Relaxed structures: Cmcm Hf3AlN(001) on P63/mmc Cr2AlC(0001)

3 cells of Hf3AlN(001) on 8 of Cr2AlC(0001), with [3-10] along [5-4-10]; the film is strained by −0.2% and −1.0% in the plane and +0.8% along its normal. The learned potential PET-MAD placed the film on the substrate, for up to three pairs of terminations. DFT then relaxed up to 6 Å on each side of the interface, with the rest of the substrate held and the rest of the film rigid, and the same atoms of each slab alone.

The interface (25 Al, 16 C, 32 Cr, 27 Hf and 9 N atoms), relaxed in r2SCAN+rVV10:
109
Lattice="-1.4121 7.3376 0 -7.0606 -2.4459 0 0 0 38.4" pbc="T T F"
Al -7.065 -0.809 7.02
Al -4.241 -0.809 7.02
Al -5.653 1.637 7.02
Al -2.829 1.637 7.02
Al -7.065 4.082 7.02
Al -4.241 4.082 7.02
Al -1.417 4.082 7.02
Al -2.829 6.528 7.02
Cr -5.649 -1.628 9.196
Cr -7.061 0.818 9.196
Cr -4.237 0.818 9.196
Cr -1.412 0.818 9.196
Cr -5.649 3.264 9.196
Cr -2.824 3.264 9.196
Cr -4.236 5.71 9.196
Cr -1.412 5.71 9.196
C -5.649 0.004 10.254
C -2.824 0.004 10.254
C 0 0.004 10.254
C -7.061 2.45 10.254
C -4.236 2.45 10.254
C -1.412 2.45 10.254
C -5.649 4.895 10.254
C -2.824 4.895 10.254
Cr -7.06 -0.813 11.335
Cr -4.235 -0.813 11.335
Cr -5.647 1.633 11.335
Cr -2.823 1.633 11.335
Cr -7.06 4.079 11.335
Cr -4.235 4.079 11.335
Cr -1.411 4.079 11.335
Cr -2.823 6.525 11.335
Al -5.67 -1.613 13.422
Al -7.075 0.802 13.415
Al -4.23 0.824 13.406
Al -1.418 0.822 13.424
Al -5.662 3.266 13.41
Al -2.824 3.252 13.405
Al -4.237 5.729 13.414
Al -1.435 5.709 13.418
Cr -7.1 -0.843 15.548
Cr -4.237 -0.797 15.493
Cr -5.662 1.597 15.464
Cr -2.821 1.631 15.538
Cr -1.424 4.046 15.493
Cr -7.072 4.084 15.467
Cr -4.223 4.091 15.452
Cr -2.825 6.572 15.534
C -7.054 2.408 16.509
C -5.639 4.898 16.501
C -5.671 -0.029 16.588
C -2.832 0.033 16.625
C -1.46 2.43 16.637
C -4.247 2.46 16.55
C -2.815 4.914 16.555
C -0.003 0.011 16.66
Cr -5.672 3.256 17.533
Cr -5.579 -1.658 17.639
Cr -4.303 0.847 17.602
Cr -2.888 3.337 17.631
Cr -4.233 5.723 17.605
Cr -1.354 5.672 17.577
Cr -7.099 0.776 17.66
Cr -1.427 0.802 17.822
Al -4.888 4.483 19.666
Al -6.487 -0.917 19.806
Al -1.835 2.966 19.825
Hf -6.357 1.994 19.887
Hf -2.375 5.916 19.92
Hf -3.669 0.042 19.954
Hf -4.048 2.716 21.797
Hf -6.942 4.398 21.768
Hf -1.293 1.073 21.871
N -3.434 0.635 22.179
N -6.23 2.288 22.177
N -1.995 6.333 22.174
Hf -1.306 4.271 22.446
Hf -5.575 0.202 22.454
Hf -4.152 5.881 22.462
Hf -3.182 1.032 24.381
Al -0.604 2.258 24.376
Hf -5.997 2.696 24.362
Al -3.411 3.875 24.362
Al -6.266 5.52 24.359
Hf -1.781 6.75 24.378
Hf -5.559 0.192 26.249
Hf -1.323 4.268 26.249
Hf -4.147 5.899 26.249
N -3.417 0.637 26.61
N -6.241 2.268 26.61
N -2.005 6.345 26.61
Hf -1.275 1.094 26.945
Hf -4.099 2.724 26.945
Hf -6.924 4.355 26.945
Al -6.236 -0.987 28.843
Hf -3.639 0.256 28.825
Hf -6.463 1.886 28.825
Al -1.999 3.09 28.843
Al -4.824 4.72 28.843
Hf -2.227 5.963 28.825
Hf -1.291 1.065 30.734
Hf -4.115 2.696 30.734
Hf -6.94 4.326 30.734
N -3.452 0.583 31.173
N -6.276 2.214 31.173
N -2.04 6.29 31.173
Hf -5.571 0.17 31.319
Hf -1.334 4.246 31.319
Hf -4.158 5.877 31.319

The strained slab of Cmcm Hf3AlN(001) alone (9 Al, 27 Hf and 9 N atoms), relaxed in r2SCAN+rVV10:
45
Lattice="-1.4121 7.3376 0 -7.0606 -2.4459 0 0 0 25.6" pbc="T T F"
Al -6.25 -0.992 7.013
Al -2.014 3.084 7.013
Al -4.838 4.715 7.013
Hf -3.657 0.239 7.311
Hf -6.481 1.869 7.311
Hf -2.244 5.946 7.311
Hf -1.27 1.112 8.986
Hf -4.094 2.742 8.986
Hf -6.918 4.373 8.986
N -3.43 0.631 9.419
N -6.255 2.261 9.419
N -2.018 6.338 9.419
Hf -5.571 0.184 9.776
Hf -1.335 4.261 9.776
Hf -4.159 5.891 9.776
Hf -3.198 1.034 11.611
Al -0.625 2.229 11.623
Hf -6.022 2.664 11.611
Al -3.449 3.859 11.623
Al -6.273 5.49 11.623
Hf -1.786 6.74 11.611
Hf -5.571 0.184 13.487
Hf -1.335 4.26 13.487
Hf -4.159 5.89 13.487
N -3.429 0.629 13.848
N -6.253 2.26 13.848
N -2.017 6.336 13.848
Hf -1.287 1.086 14.183
Hf -4.111 2.716 14.183
Hf -6.936 4.347 14.183
Al -6.248 -0.995 16.081
Hf -3.651 0.248 16.063
Hf -6.475 1.878 16.063
Al -2.011 3.082 16.081
Al -4.835 4.712 16.081
Hf -2.239 5.955 16.063
Hf -1.303 1.057 17.972
Hf -4.127 2.688 17.972
Hf -6.952 4.318 17.972
N -3.464 0.575 18.411
N -6.288 2.206 18.411
N -2.052 6.282 18.411
Hf -5.582 0.162 18.556
Hf -1.346 4.238 18.556
Hf -4.17 5.869 18.556

The interface (25 Al, 16 C, 32 Cr, 27 Hf and 9 N atoms), relaxed in r2SCAN+rVV10:
109
Lattice="-1.4121 7.3376 0 -7.0606 -2.4459 0 0 0 38.4" pbc="T T F"
Al -7.065 -0.809 6.923
Al -4.241 -0.809 6.923
Al -5.653 1.637 6.923
Al -2.829 1.637 6.923
Al -7.065 4.082 6.923
Al -4.241 4.082 6.923
Al -1.417 4.082 6.923
Al -2.829 6.528 6.923
Cr -5.649 -1.628 9.099
Cr -7.061 0.818 9.099
Cr -4.237 0.818 9.099
Cr -1.412 0.818 9.099
Cr -5.649 3.264 9.099
Cr -2.824 3.264 9.099
Cr -4.236 5.71 9.099
Cr -1.412 5.71 9.099
C -5.649 0.004 10.156
C -2.824 0.004 10.156
C 0 0.004 10.156
C -7.061 2.45 10.156
C -4.236 2.45 10.156
C -1.412 2.45 10.156
C -5.649 4.895 10.156
C -2.824 4.895 10.156
Cr -7.06 -0.813 11.238
Cr -4.235 -0.813 11.238
Cr -5.647 1.633 11.238
Cr -2.823 1.633 11.238
Cr -7.06 4.079 11.238
Cr -4.235 4.079 11.238
Cr -1.411 4.079 11.238
Cr -2.823 6.525 11.238
Al -5.66 -1.643 13.307
Al -4.273 0.836 13.316
Al -1.423 0.838 13.302
Al -7.069 0.854 13.319
Al -5.65 3.285 13.329
Al -2.837 3.31 13.321
Al -4.243 5.704 13.312
Al -1.385 5.719 13.303
Cr -2.848 1.701 15.345
Cr -2.791 6.504 15.345
Cr -7.047 -0.778 15.357
Cr -4.265 -0.832 15.361
Cr -5.675 1.713 15.448
Cr -1.411 4.146 15.428
Cr -7.05 4.077 15.483
Cr -4.28 4.068 15.466
C -2.819 0 16.291
C -5.64 0.049 16.426
C -1.431 2.475 16.419
C -7.051 -2.369 16.451
C -2.83 4.912 16.51
C -7.085 2.477 16.607
C -4.236 2.487 16.556
C -5.682 4.869 16.579
Cr -4.162 0.802 17.416
Cr -1.47 0.815 17.374
Cr -4.255 5.763 17.446
Cr -7.085 0.774 17.513
Cr -5.659 -1.524 17.55
Cr -2.769 3.303 17.57
Cr -1.473 5.854 17.594
Cr -5.67 3.181 17.794
Hf -5.256 0.638 19.718
Hf -0.93 4.605 19.772
Hf -3.766 6.45 19.768
Hf -0.9 1.558 19.935
N -5.876 2.738 19.987
N -1.632 6.673 20.048
Hf -6.622 4.79 20.125
Hf -3.734 3.142 20.152
N -3.148 1.103 20.25
Al -5.983 -0.565 22.184
Al -1.629 3.456 22.224
Al -4.497 5.122 22.22
Hf -3.297 0.655 22.31
Hf -6.088 2.382 22.259
Hf -1.89 6.388 22.272
Hf -3.75 3.143 24.133
Hf -6.592 4.785 24.121
Hf -0.937 1.51 24.156
N -3.082 1.056 24.502
N -5.906 2.687 24.502
N -1.67 6.763 24.502
Hf -5.226 0.611 24.863
Hf -0.989 4.687 24.863
Hf -3.813 6.317 24.863
Al -4.515 -1.429 26.714
Al -7.339 0.201 26.714
Hf -2.856 1.451 26.722
Hf -5.681 3.082 26.722
Al -3.103 4.278 26.714
Hf -1.444 7.158 26.722
Hf -5.231 0.6 28.581
Hf -0.995 4.676 28.581
Hf -3.819 6.307 28.581
N -3.09 1.046 28.906
N -5.915 2.676 28.906
N -1.678 6.753 28.906
Hf -0.942 1.509 29.302
Hf -3.767 3.139 29.302
Hf -6.591 4.77 29.302
Hf -3.333 0.631 31.046
Hf -6.157 2.262 31.046
Hf -1.921 6.338 31.046
Al -5.935 -0.618 31.293
Al -1.699 3.459 31.293
Al -4.523 5.089 31.293

The strained slab of Cmcm Hf3AlN(001) alone (9 Al, 27 Hf and 9 N atoms), relaxed in r2SCAN+rVV10:
45
Lattice="-1.4121 7.3376 0 -7.0606 -2.4459 0 0 0 25.6" pbc="T T F"
Hf -5.24 0.684 7.016
Hf -1.003 4.76 7.016
Hf -3.828 6.391 7.016
N -3.115 1.104 7.213
N -5.939 2.734 7.213
N -1.703 6.811 7.213
Hf -0.96 1.575 7.701
Hf -3.784 3.206 7.701
Hf -6.608 4.836 7.701
Al -5.892 -0.446 9.514
Hf -3.319 0.75 9.539
Hf -6.144 2.38 9.539
Al -1.656 3.63 9.514
Al -4.48 5.261 9.514
Hf -1.907 6.457 9.539
Hf -0.93 1.626 11.389
Hf -3.754 3.257 11.389
Hf -6.578 4.888 11.389
N -3.074 1.173 11.76
N -5.898 2.804 11.76
N -1.661 6.88 11.76
Hf -5.217 0.727 12.121
Hf -0.981 4.804 12.121
Hf -3.805 6.434 12.121
Al -4.507 -1.312 13.972
Al -7.331 0.318 13.972
Hf -2.848 1.568 13.979
Hf -5.672 3.199 13.979
Al -3.095 4.395 13.972
Hf -1.436 7.275 13.979
Hf -5.223 0.717 15.838
Hf -0.987 4.793 15.838
Hf -3.811 6.423 15.838
N -3.082 1.163 16.164
N -5.906 2.793 16.164
N -1.67 6.869 16.164
Hf -0.934 1.626 16.56
Hf -3.758 3.256 16.56
Hf -6.582 4.887 16.56
Hf -3.324 0.748 18.304
Hf -6.149 2.378 18.304
Hf -1.912 6.455 18.304
Al -5.927 -0.501 18.55
Al -1.69 3.576 18.55
Al -4.515 5.206 18.55

The interface (25 Al, 16 C, 32 Cr, 27 Hf and 9 N atoms), relaxed in r2SCAN+rVV10:
109
Lattice="-1.4121 7.3376 0 -7.0606 -2.4459 0 0 0 38.4" pbc="T T F"
Cr -7.058 -0.815 6.911
Cr -4.234 -0.815 6.911
Cr -5.646 1.631 6.911
Cr -2.822 1.631 6.911
Cr -7.058 4.077 6.911
Cr -4.234 4.077 6.911
Cr -1.41 4.077 6.911
Cr -2.822 6.523 6.911
C -7.059 -2.445 7.922
C -5.647 0.001 7.922
C -2.823 0.001 7.922
C -7.059 2.447 7.922
C -4.235 2.447 7.922
C -1.41 2.447 7.922
C -5.647 4.893 7.922
C -2.823 4.893 7.922
Cr -5.645 -1.629 9.016
Cr -7.057 0.817 9.016
Cr -4.232 0.817 9.016
Cr -1.408 0.816 9.016
Cr -5.645 3.262 9.016
Cr -2.82 3.262 9.016
Cr -4.232 5.708 9.016
Cr -1.408 5.708 9.016
Al -7.061 -0.815 11.115
Al -4.236 -0.815 11.115
Al -5.648 1.631 11.115
Al -2.824 1.631 11.115
Al -7.061 4.076 11.115
Al -4.236 4.076 11.115
Al -1.412 4.076 11.115
Al -2.824 6.522 11.115
Cr -5.647 -1.625 13.189
Cr -7.064 0.822 13.201
Cr -4.244 0.82 13.202
Cr -1.413 0.822 13.183
Cr -5.656 3.249 13.203
Cr -2.841 3.256 13.197
Cr -4.241 5.7 13.187
Cr -1.418 5.702 13.188
C -5.641 0.005 14.275
C -2.808 -0.001 14.254
C -0.002 0 14.252
C -7.065 2.435 14.282
C -4.247 2.431 14.292
C -1.425 2.455 14.266
C -5.655 4.887 14.262
C -2.835 4.886 14.263
Cr -7.062 -0.805 15.309
Cr -4.199 -0.818 15.319
Cr -2.822 1.614 15.337
Cr -7.073 4.069 15.321
Cr -4.255 4.067 15.33
Cr -1.439 4.084 15.338
Cr -2.816 6.521 15.323
Cr -5.657 1.616 15.389
Al -5.596 -1.531 17.214
Al -1.331 0.72 17.414
Al -7.193 0.783 17.431
Al -2.83 3.221 17.37
Al -4.185 5.65 17.425
Al -5.819 3.262 17.466
Al -1.43 5.725 17.506
Al -4.154 0.88 17.555
Hf -7.277 5.227 19.834
Hf -1.666 2.046 19.856
Hf -4.401 3.666 19.869
Hf -7.223 2.07 20.241
Hf -2.998 6.175 20.151
N -6.554 -0.058 20.311
N -2.306 4.072 20.313
N -5.191 5.685 20.311
Hf -4.447 0.388 20.535
Al -8.012 4.02 22.323
Hf -6.815 -0.414 22.448
Al -2.295 0.768 22.362
Al -5.165 2.448 22.37
Hf -2.55 3.667 22.435
Hf -5.368 5.269 22.448
Hf -4.414 0.437 24.237
Hf -7.245 2.065 24.279
Hf -3.007 6.133 24.3
N -6.564 -0.022 24.655
N -2.327 4.054 24.655
N -5.152 5.685 24.655
Hf -1.647 1.978 25.017
Hf -4.471 3.608 25.017
Hf -7.295 5.239 25.017
Al -0.936 -0.062 26.867
Hf -6.338 0.373 26.875
Al -3.761 1.569 26.867
Al -6.585 3.199 26.867
Hf -2.102 4.449 26.875
Hf -4.926 6.08 26.875
Hf -1.653 1.967 28.734
Hf -4.477 3.597 28.734
Hf -7.301 5.228 28.734
N -6.572 -0.033 29.059
N -2.336 4.043 29.059
N -5.16 5.674 29.059
Hf -4.424 0.43 29.456
Hf -7.248 2.061 29.456
Hf -3.012 6.137 29.456
Hf -6.815 -0.448 31.199
Hf -2.578 3.629 31.199
Hf -5.402 5.259 31.199
Al -2.356 0.749 31.446
Al -5.181 2.38 31.446
Al -8.005 4.011 31.446
